Relaxed surfaces of TaY5N6 (C2/c)

Miller indices refer to the conventional cell with roughly a = 5.9 Å, b = 10.1 Å, c = 11.2 Å, beta = 100.0°. A slab's termination, or an adsorbate's site, needn't be the most stable one. Unless it was free, the lattice is the bulk crystal's, which may come from another functional.

A (101) slab (60 N, 10 Ta and 50 Y atoms), relaxed in r2SCAN:
120
Lattice="10.1403 0 0 0 13.513 0 0 0 25.1898" pbc="T T F"
Y 0.876 4.223 7.833
Y 7.57 4.222 7.844
N 9.296 5.939 7.801
Y 4.194 10.98 7.833
Y 7.64 10.979 7.844
N 5.914 12.695 7.801
Y 0.817 0.773 7.859
Y 7.615 0.844 7.854
Y 4.249 0.914 7.873
N 2.72 2.708 7.854
N 5.762 2.675 7.854
N 2.722 5.737 7.879
N 5.783 5.788 7.886
Y 4.253 7.53 7.859
Y 7.595 7.6 7.854
Y 0.821 7.67 7.873
N 9.448 9.431 7.854
N 2.35 9.465 7.854
N 2.348 12.493 7.879
N 9.427 12.545 7.886
N 9.305 2.515 8.02
N 5.905 9.272 8.02
Ta 4.212 4.213 8.115
Ta 0.859 10.969 8.115
N 7.711 0.947 10.134
N 0.739 4.128 10.15
N 4.219 4.223 10.075
N 7.499 7.704 10.134
N 4.331 10.885 10.15
N 0.851 10.98 10.075
N 0.742 0.92 10.151
Y 2.503 2.5 10.247
Ta 9.281 2.543 10.204
N 7.718 4.106 10.156
Y 2.503 5.936 10.25
Y 9.299 5.905 10.212
N 4.328 7.677 10.151
Y 2.567 9.257 10.247
Ta 5.929 9.299 10.204
N 7.493 10.862 10.156
Y 2.568 12.693 10.25
Y 5.911 12.661 10.212
N 4.226 0.843 10.274
Y 5.938 2.505 10.258
Y 5.944 5.926 10.27
N 0.844 7.599 10.274
Y 9.272 9.261 10.258
Y 9.266 12.683 10.27
N 9.29 2.538 12.402
N 5.921 9.294 12.402
Y 0.832 0.842 12.595
Ta 4.221 0.842 12.595
Y 7.603 0.842 12.595
N 2.646 2.424 12.59
N 5.801 2.435 12.612
Y 0.846 4.217 12.573
Y 4.225 4.223 12.617
Y 7.605 4.22 12.595
N 2.424 6.016 12.599
N 9.409 6.005 12.577
Ta 0.849 7.598 12.595
Y 4.238 7.598 12.595
Y 7.607 7.598 12.595
N 2.424 9.18 12.59
N 9.409 9.192 12.612
Y 0.846 10.98 12.617
Y 4.225 10.973 12.573
Y 7.605 10.977 12.595
N 2.646 12.773 12.599
N 5.801 12.762 12.577
N 5.921 5.902 12.788
N 9.29 12.659 12.788
N 4.226 0.841 14.916
Y 2.568 2.504 14.94
Y 9.266 2.514 14.92
Y 2.567 5.94 14.943
Y 9.272 5.935 14.932
N 0.844 7.597 14.916
Y 2.503 9.26 14.94
Y 5.944 9.27 14.92
Y 2.503 12.696 14.943
Y 5.938 12.692 14.932
N 0.742 0.763 15.039
Y 5.911 2.535 14.977
N 4.331 4.312 15.04
N 7.493 4.335 15.034
Ta 5.929 5.897 14.986
N 4.328 7.52 15.039
Y 9.299 9.292 14.977
N 0.739 11.068 15.04
N 7.718 11.091 15.034
Ta 9.281 12.654 14.986
N 7.711 0.736 15.056
N 0.851 4.217 15.115
N 7.499 7.493 15.056
N 4.219 10.973 15.115
Ta 0.859 4.227 17.075
Ta 4.212 10.984 17.075
N 5.905 5.925 17.169
N 9.305 12.681 17.169
Y 4.249 0.77 17.317
Y 7.615 0.84 17.336
Y 0.817 0.91 17.33
N 2.348 2.704 17.311
N 9.427 2.652 17.303
Y 7.64 4.218 17.346
N 2.35 5.732 17.335
N 9.448 5.765 17.335
Y 0.821 7.526 17.317
Y 7.595 7.596 17.336
Y 4.253 7.667 17.33
N 5.783 9.408 17.303
N 2.722 9.46 17.311
Y 7.57 10.974 17.346
N 2.72 12.488 17.335
N 5.762 12.522 17.335
N 5.914 2.501 17.389
Y 4.194 4.217 17.357
N 9.296 9.258 17.389
Y 0.876 10.973 17.357

A (13-3) slab (60 N, 10 Ta and 50 Y atoms), relaxed in r2SCAN:
120
Lattice="10.1403 0 0 3.3801 13.513 0 0 0 25.1997" pbc="T T F"
N 4.225 0.815 7.81
Y 2.498 2.535 7.848
Y 5.948 2.522 7.839
N 4.224 7.565 7.808
Y 2.5 9.303 7.842
Y 5.952 9.293 7.844
N 0.72 0.966 7.891
N 7.788 1.021 7.879
N 7.78 4.066 7.866
N 10.818 4.072 7.861
Y 2.564 5.903 7.866
Y 5.883 5.9 7.869
Y 9.296 5.916 7.889
N 7.769 7.758 7.883
N 10.814 7.762 7.883
N 7.752 10.84 7.862
N 10.806 10.805 7.857
Y 9.271 12.586 7.869
Y 5.904 12.675 7.859
Y 12.701 12.755 7.858
N 4.227 4.245 8.006
N 4.217 11.001 8.034
Ta 9.285 2.572 8.117
Ta 9.305 9.267 8.115
N 9.289 2.54 10.075
N 2.631 5.82 10.148
N 5.82 5.825 10.147
N 9.296 9.268 10.075
N 5.811 12.568 10.139
Y 4.229 0.852 10.216
N 2.646 2.65 10.161
N 5.81 2.625 10.158
Ta 4.21 4.211 10.218
Y 4.224 7.611 10.234
N 2.65 9.408 10.153
N 5.798 9.404 10.155
Ta 4.225 10.955 10.197
Y 11.018 11.013 10.248
N 12.774 12.593 10.151
Y 0.873 0.831 10.275
Y 7.569 0.822 10.251
Y 7.578 4.255 10.26
Y 11.01 4.252 10.261
N 9.294 5.932 10.316
Y 7.567 7.571 10.257
Y 11.022 7.566 10.257
Y 7.579 11.01 10.256
N 9.295 12.668 10.269
N 4.22 4.219 12.418
N 4.225 10.963 12.418
N 4.341 0.748 12.584
N 7.501 0.746 12.598
Y 2.535 2.536 12.6
Y 5.914 2.536 12.575
Y 9.296 2.537 12.624
N 7.709 4.327 12.602
N 10.87 4.325 12.616
Y 2.543 5.915 12.6
Y 5.9 5.914 12.604
Ta 9.295 5.92 12.59
N 7.722 7.497 12.607
N 10.875 7.503 12.601
Y 2.535 9.293 12.6
Y 5.915 9.293 12.599
Y 9.295 9.293 12.6
N 7.715 11.083 12.599
N 10.868 11.089 12.593
Y 5.908 12.671 12.599
Ta 9.295 12.666 12.609
Y 12.69 12.672 12.596
N 0.85 0.854 12.782
N 4.226 7.622 12.781
Y 4.201 0.82 14.938
Y 7.633 0.818 14.94
Y 4.197 4.242 14.925
Y 7.641 4.251 14.949
N 9.296 5.918 14.931
Y 11.012 7.576 14.943
Y 7.569 11.019 14.942
Y 11.023 11.015 14.943
N 9.297 12.654 14.884
Ta 0.86 0.862 14.981
N 2.424 2.423 15.039
N 9.401 2.448 15.042
Y 10.981 4.22 14.984
N 5.817 5.993 15.049
Ta 4.225 7.631 15.002
Y 7.573 7.573 14.952
N 2.652 9.182 15.044
N 5.8 9.178 15.047
Y 4.227 10.975 14.966
N 5.922 2.532 15.125
N 2.639 6.018 15.061
N 9.294 9.318 15.124
N 5.819 12.766 15.052
N 12.771 12.76 15.053
Ta 5.926 2.501 17.083
Ta 9.286 9.319 17.085
N 0.843 0.828 17.194
N 4.233 7.584 17.166
N 4.393 1.001 17.339
N 7.431 1.007 17.333
N 4.35 4.107 17.308
N 7.422 4.052 17.321
Y 5.889 5.831 17.342
Y 2.547 5.911 17.34
Y 9.32 6 17.33
N 10.839 7.746 17.337
N 7.785 7.781 17.343
N 7.776 10.824 17.317
N 10.821 10.827 17.317
Y 5.887 12.683 17.334
Y 9.295 12.67 17.311
Y 12.708 12.685 17.331
Y 2.572 2.538 17.352
Y 9.263 2.551 17.36
N 10.985 4.258 17.389
Y 2.498 9.293 17.356
Y 5.951 9.283 17.357
N 4.226 11.02 17.392
